Relaxed structures: Im-3m Na(100) on Fd-3m Pd13Te3(100)

5 cells of Na(100) on 1 of Pd13Te3(100), with [012] along [011]; the film is strained by −3.7% and −3.7% in the plane and +6.0% along its normal. The learned potential PET-MAD placed the film on the substrate, for up to three pairs of terminations. DFT then relaxed up to 6 Å on each side of the interface, with the rest of the substrate held and the rest of the film rigid, and the same atoms of each slab alone.

The interface (Na30Pd52Te12), relaxed in r2SCAN+rVV10:
94
Lattice="9.0118 0 0 0 9.0118 0 0 0 38.4" pbc="T T F"
Pd 4.503 2.647 7.544
Pd 4.51 6.361 7.546
Te 2.148 0.003 7.573
Te 6.858 0.021 7.568
Pd 9.004 2.273 7.711
Pd 2.358 4.508 7.742
Pd 6.649 4.506 7.744
Pd 0.021 6.709 7.712
Te 9.008 4.493 8.894
Pd 4.508 0.005 9.033
Pd 6.66 6.912 9.147
Pd 9.009 9.001 9.114
Pd 2.358 2.109 9.159
Pd 6.644 2.113 9.169
Pd 2.37 6.904 9.16
Pd 4.504 4.505 9.463
Pd 1.96 4.505 10.584
Pd 7.048 4.512 10.586
Te 4.502 2.21 10.738
Pd 9.011 2.273 10.746
Pd 0.003 6.735 10.748
Te 4.513 6.804 10.731
Pd 2.093 9.01 10.888
Pd 6.917 9.011 10.889
Pd 4.504 0 12.192
Te 0 0 12.318
Pd 2.368 2.368 12.318
Pd 6.644 2.368 12.318
Pd 4.506 4.506 12.318
Pd 2.368 6.644 12.318
Pd 6.644 6.644 12.318
Pd 0 4.506 12.481
Pd 0 2.064 13.778
Pd 0 6.948 13.778
Pd 6.752 0.007 13.897
Te 2.207 4.493 13.885
Te 6.732 4.502 13.942
Pd 2.279 8.999 13.933
Pd 4.504 2.091 14.035
Pd 4.505 6.948 14.037
Pd 4.409 4.559 15.302
Te 4.604 0.002 15.495
Pd 2.106 2.338 15.491
Pd 6.915 2.311 15.503
Pd 8.993 4.476 15.466
Pd 2.158 6.611 15.485
Pd 6.888 6.697 15.468
Pd -0.001 0.025 15.641
Pd 4.492 2.32 16.915
Pd 2.489 8.958 16.915
Pd 6.47 4.526 17.029
Te 0.023 6.795 17.108
Pd 4.531 6.787 17.064
Pd 6.624 8.987 17.078
Te 0.011 2.243 17.205
Pd 2.378 4.472 17.175
Pd 8.815 4.536 18.439
Pd 0.191 9.001 18.545
Pd 2.269 2.092 18.563
Pd 6.746 2.292 18.551
Pd 6.903 6.715 18.644
Pd 2.178 6.816 18.63
Pd 4.494 0.423 18.785
Na 4.513 4.261 18.835
Te 4.544 7.056 19.941
Na 2.018 4.397 20.233
Na 6.892 0.079 20.253
Na 8.99 2.243 20.576
Na 6.864 4.533 20.605
Na 0.067 6.795 20.608
Na 2.251 0.022 20.676
Na 4.61 2.037 21.232
Na 3.309 5.868 22.62
Na 6.263 7.218 22.713
Na 1.979 2.894 23.942
Na 7.773 1.024 23.975
Na 5.885 4.123 24.186
Na 0.283 6.405 24.217
Na 3.717 8.753 24.31
Na 1.215 0.145 26.505
Na 4.819 1.948 26.505
Na 8.424 3.75 26.505
Na 3.017 5.552 26.505
Na 6.622 7.355 26.505
Na 7.514 1.035 28.711
Na 2.107 2.837 28.711
Na 5.712 4.64 28.711
Na 0.305 6.442 28.711
Na 3.909 8.244 28.711
Na 1.207 0.136 30.95
Na 4.812 1.938 30.95
Na 8.416 3.741 30.95
Na 3.009 5.543 30.95
Na 6.614 7.346 30.95

The strained slab of Im-3m Na(100) alone (Na30), relaxed in r2SCAN+rVV10:
30
Lattice="9.0118 0 0 0 9.0118 0 0 0 25.6" pbc="T T F"
Na 2.143 2.811 7.239
Na 5.744 4.628 7.237
Na 3.918 8.207 7.23
Na 7.536 1.001 7.26
Na 0.331 6.407 7.253
Na 1.234 0.11 9.547
Na 4.823 1.919 9.537
Na 8.447 3.701 9.544
Na 3.038 5.519 9.549
Na 6.619 7.314 9.535
Na 7.526 1.006 11.729
Na 2.129 2.819 11.744
Na 5.744 4.618 11.742
Na 0.318 6.421 11.732
Na 3.937 8.224 11.745
Na 1.231 0.114 13.925
Na 4.836 1.916 13.925
Na 8.441 3.719 13.925
Na 3.033 5.521 13.925
Na 6.638 7.323 13.925
Na 7.531 1.004 16.131
Na 2.124 2.806 16.131
Na 5.728 4.608 16.131
Na 0.321 6.411 16.131
Na 3.926 8.213 16.131
Na 1.224 0.105 18.37
Na 4.828 1.907 18.37
Na 8.433 3.709 18.37
Na 3.026 5.512 18.37
Na 6.631 7.314 18.37

The interface (Na30Pd52Te12), relaxed in r2SCAN+rVV10:
94
Lattice="9.0118 0 0 0 9.0118 0 0 0 38.4" pbc="T T F"
Te 7.205 0.002 7.076
Pd 0.055 2.266 7.111
Pd 1.913 4.499 7.107
Pd 0.05 6.72 7.132
Te 8.569 4.487 8.235
Pd 0.403 9.008 8.431
Pd 4.691 0.002 8.544
Pd 2.388 2.131 8.536
Pd 6.613 2.217 8.466
Pd 6.614 6.798 8.471
Pd 2.391 6.879 8.531
Pd 4.182 4.505 8.734
Pd 1.65 4.508 9.808
Te 4.508 2.236 9.992
Pd 6.749 4.507 9.993
Te 4.507 6.776 9.99
Pd 7.062 0.002 10.123
Pd 9.003 2.232 10.072
Pd 9.004 6.779 10.075
Pd 2.289 9.009 10.258
Pd 4.639 0.002 11.52
Pd 2.369 2.431 11.608
Pd 2.369 6.581 11.609
Pd 6.629 6.681 11.649
Te 0.096 9.01 11.607
Pd 6.632 2.332 11.652
Pd 4.499 4.508 11.684
Pd 8.936 4.506 11.825
Pd 0 2.064 13.085
Pd 0 6.948 13.085
Pd 2.253 0 13.219
Pd 6.759 0 13.219
Te 2.253 4.506 13.219
Te 6.759 4.506 13.219
Pd 4.506 2.064 13.352
Pd 4.506 6.948 13.352
Pd 4.562 4.542 14.637
Pd 6.824 6.642 14.749
Te 4.527 0.028 14.814
Pd 6.902 2.339 14.802
Pd 2.175 2.422 14.814
Pd 9.007 4.458 14.82
Pd 2.085 6.573 14.86
Pd 8.967 8.955 14.948
Pd 2.391 0.009 16.172
Pd 4.563 2.315 16.318
Pd 6.579 8.932 16.319
Te 0.086 2.163 16.4
Te 8.835 6.706 16.443
Pd 4.455 6.83 16.364
Pd 6.676 4.484 16.482
Pd 2.765 4.472 16.665
Pd 0.266 4.413 17.763
Pd 1.997 6.838 17.838
Pd 6.949 2.068 17.851
Pd 4.437 0.212 17.993
Pd 2.218 2.105 18.017
Pd 8.957 8.953 17.963
Pd 6.757 6.857 18.106
Te 4.86 4.849 18.192
Pd 4.655 2.544 19.281
Pd 7.113 4.296 19.442
Pd 4.21 6.996 19.415
Te 2.265 8.905 19.582
Na 2.389 4.507 19.817
Na 8.971 6.615 19.84
Na 6.397 0.088 19.912
Na 0.01 2.205 19.917
Na 6.019 6.053 21.366
Na 2.993 1.784 21.875
Na 6.204 2.865 21.873
Na 3.115 7.213 22.122
Na 0.218 4.689 22.549
Na 8.596 8.666 22.624
Na 5.281 0.346 24.517
Na 3.492 4.177 24.498
Na 8.897 2.218 24.843
Na 6.927 5.914 24.826
Na 1.649 7.607 25.077
Na 2.54 1.343 27.016
Na 6.145 3.145 27.016
Na 0.738 4.948 27.016
Na 4.342 6.75 27.016
Na 7.947 8.553 27.016
Na 5.235 0.43 29.222
Na 8.839 2.233 29.222
Na 3.432 4.035 29.222
Na 7.037 5.838 29.222
Na 1.63 7.64 29.222
Na 2.532 1.334 31.462
Na 6.137 3.136 31.462
Na 0.73 4.938 31.462
Na 4.335 6.741 31.462
Na 7.939 8.543 31.462

The interface (Na30Pd52Te12), relaxed in r2SCAN+rVV10:
94
Lattice="9.0118 0 0 0 9.0118 0 0 0 38.4" pbc="T T F"
Te 6.813 0.006 7.065
Pd 4.476 6.573 7.192
Pd 2.537 4.554 7.3
Pd 0.064 2.991 7.705
Te 0.123 5.572 7.86
Pd 0.062 0.182 8.395
Pd 6.813 6.839 8.521
Pd 2.214 7.044 8.548
Pd 2.41 2.116 8.642
Pd 6.667 2.115 8.589
Pd 4.547 8.989 8.615
Pd 4.861 4.412 8.801
Pd 7.494 4.458 9.682
Pd 1.622 4.483 9.831
Te 4.452 6.706 10.002
Te 4.508 2.192 10.094
Pd 0.008 6.855 10.22
Pd 2.111 0.034 10.294
Pd 0.035 2.181 10.265
Pd 6.955 8.99 10.291
Pd 6.649 2.452 11.636
Pd 6.612 6.542 11.604
Pd 4.525 8.968 11.574
Te 0.003 0.004 11.741
Pd 2.389 2.443 11.676
Pd 4.491 4.496 11.739
Pd 2.374 6.585 11.658
Pd 9.002 4.512 11.933
Pd 0 2.064 13.15
Pd 0 6.948 13.15
Pd 2.253 0 13.283
Pd 6.759 0 13.283
Te 2.253 4.506 13.283
Te 6.759 4.506 13.283
Pd 4.506 2.064 13.417
Pd 4.506 6.948 13.417
Pd 4.506 4.525 14.645
Pd 6.852 6.624 14.716
Pd 2.172 6.611 14.799
Te 4.545 0.022 14.872
Pd 6.854 2.462 14.916
Pd 8.982 4.55 14.869
Pd 2.138 2.461 14.954
Pd 0.022 8.845 15.029
Pd 4.499 2.237 16.307
Pd 2.46 8.899 16.348
Pd 6.637 8.996 16.349
Te 8.989 2.029 16.371
Pd 4.646 6.913 16.499
Pd 6.083 4.476 16.786
Pd 2.875 4.582 16.814
Te 1.155 6.565 17.166
Pd 7.603 6.607 17.215
Pd 8.975 4.225 17.701
Pd 2.111 2.113 17.91
Pd 6.912 2.146 17.968
Pd 0.041 8.951 17.982
Pd 4.645 0.412 18.255
Pd 4.499 3.256 18.857
Te 4.655 5.905 18.894
Pd 2.507 7.839 18.998
Pd 6.915 4.645 19.463
Na 6.748 8.06 19.471
Pd 0.006 6.371 19.55
Na 2.083 4.588 19.833
Na -0.001 2.346 19.881
Te 3.14 1.305 20.285
Na 6.158 1.864 20.745
Na 0.745 8.458 21.153
Na 3.857 7.571 21.698
Na 4.897 4.343 21.794
Na 8.286 5.324 22.093
Na 1.617 2.217 22.92
Na 7.121 8.771 23.157
Na 2.434 4.993 24.588
Na 4.299 1.131 24.667
Na 7.684 2.902 24.674
Na 5.837 6.284 24.864
Na 0.883 8.226 24.866
Na 6.932 0.182 27.027
Na 1.525 1.984 27.027
Na 5.13 3.787 27.027
Na 8.735 5.589 27.027
Na 3.328 7.392 27.027
Na 4.22 1.072 29.233
Na 7.825 2.874 29.233
Na 2.418 4.676 29.233
Na 6.022 6.479 29.233
Na 0.615 8.281 29.233
Na 6.925 0.173 31.472
Na 1.518 1.975 31.472
Na 5.122 3.777 31.472
Na 8.727 5.58 31.472
Na 3.32 7.382 31.472
